Relaxed crystal structures

TlSbSe2 (P21/m), relaxed in PBE:
{"group": "P2_1/m", "cell": {"a": 9.277, "b": 4.165, "c": 13.055, "beta": 108.36}, "sites": [["Tl", "2e", 0.0597, 0.25, 0.3634], ["Tl", "2e", 0.6811, 0.25, 0.1381], ["Sb", "2e", 0.181, 0.25, 0.1045], ["Sb", "2e", 0.5833, 0.25, 0.3929], ["Se", "2e", 0.0615, 0.25, 0.8944], ["Se", "2e", 0.2101, 0.25, 0.6095], ["Se", "2e", 0.6135, 0.25, 0.8861], ["Se", "2e", 0.65, 0.25, 0.6036]]}

Tl3TaSe4 (I-43m), relaxed in PBE:
{"group": "I-43m", "cell": {"a": 8.067}, "sites": [["Tl", "6b", 0, 0.5, 0.5], ["Ta", "2a", 0, 0, 0], ["Se", "8c", 0.1729, 0.1729, 0.1729]]}

Tl2SiS3 (P-1), relaxed in PBE:
{"group": "P-1", "cell": {"a": 6.941, "b": 6.978, "c": 8.541, "alpha": 88.82, "beta": 112.48, "gamma": 111.99}, "sites": [["Tl", "2i", 0.3588, 0.5375, 0.1692], ["Tl", "2i", 0.7785, 0.1854, 0.3947], ["Si", "2i", 0.0668, 0.9501, 0.1751], ["S", "2i", 0.9955, 0.6404, 0.2272], ["S", "2i", 0.2367, 0.1784, 0.3926], ["S", "2i", 0.247, 0.0272, 0.0053]]}

NaTl2TaS4 (Ama2), relaxed in PBE:
{"group": "Ama2", "cell": {"a": 10.788, "b": 10.455, "c": 7.934}, "sites": [["Na", "4a", 0, 0, 0], ["Tl", "4a", 0, 0, 0.5112], ["Tl", "4b", 0.25, 0.2407, 0.5315], ["Ta", "4b", 0.25, 0.2213, 0.0313], ["S", "8c", 0.0742, 0.2259, 0.1937], ["S", "4b", 0.25, 0.0439, 0.8611], ["S", "4b", 0.25, 0.3991, 0.8639]]}

Tl3NbS4 (I-43m), relaxed in PBE:
{"group": "I-43m", "cell": {"a": 7.823}, "sites": [["Tl", "6b", 0, 0.5, 0.5], ["Nb", "2a", 0, 0, 0], ["S", "8c", 0.1691, 0.1691, 0.1691]]}

Tl2SrSiS4 (Ama2), relaxed in PBE:
{"group": "Ama2", "cell": {"a": 11.281, "b": 9.773, "c": 7.817}, "sites": [["Sr", "4a", 0, 0, 0], ["Tl", "4a", 0, 0, 0.5079], ["Tl", "4b", 0.25, 0.2121, 0.593], ["Si", "4b", 0.25, 0.2297, 0.0894], ["S", "8c", 0.0866, 0.2275, 0.2373], ["S", "4b", 0.25, 0.0453, 0.9356], ["S", "4b", 0.25, 0.3976, 0.9172]]}

LiTl2TaS4 (I-4), relaxed in PBE:
{"group": "I-4", "cell": {"a": 7.378, "c": 8.275}, "sites": [["Ta", "2a", 0, 0, 0], ["Tl", "2b", 0, 0, 0.5], ["Li", "2c", 0, 0.5, 0.25], ["Tl", "2d", 0, 0.5, 0.75], ["S", "8g", 0.1438, 0.2113, 0.1567]]}

LiTl2TaS4 (Ama2), relaxed in PBE:
{"group": "Ama2", "cell": {"a": 10.165, "b": 10.39, "c": 8.158}, "sites": [["Li", "4a", 0, 0, 0], ["Tl", "4a", 0, 0, 0.4977], ["Tl", "4b", 0.25, 0.246, 0.5094], ["Ta", "4b", 0.25, 0.1968, 0.0007], ["S", "8c", 0.0622, 0.1972, 0.1556], ["S", "4b", 0.25, 0.0158, 0.8396], ["S", "4b", 0.25, 0.3791, 0.8454]]}

NaTl2TaS4 (I-42m), relaxed in PBE:
{"group": "I-42m", "cell": {"a": 7.902, "c": 7.156}, "sites": [["Ta", "2a", 0, 0, 0], ["Na", "2b", 0, 0, 0.5], ["Tl", "4c", 0, 0.5, 0], ["S", "8i", 0.1671, 0.1671, 0.1857]]}

TlAlS2 (C2/c), relaxed in PBE:
{"group": "C2/c", "cell": {"a": 9.955, "b": 9.409, "c": 5.942, "beta": 124.62}, "sites": [["Tl", "4e", 0, 0.3861, 0.25], ["Al", "4e", 0, 0.9925, 0.25], ["S", "8f", 0.149, 0.1297, 0.1503]]}
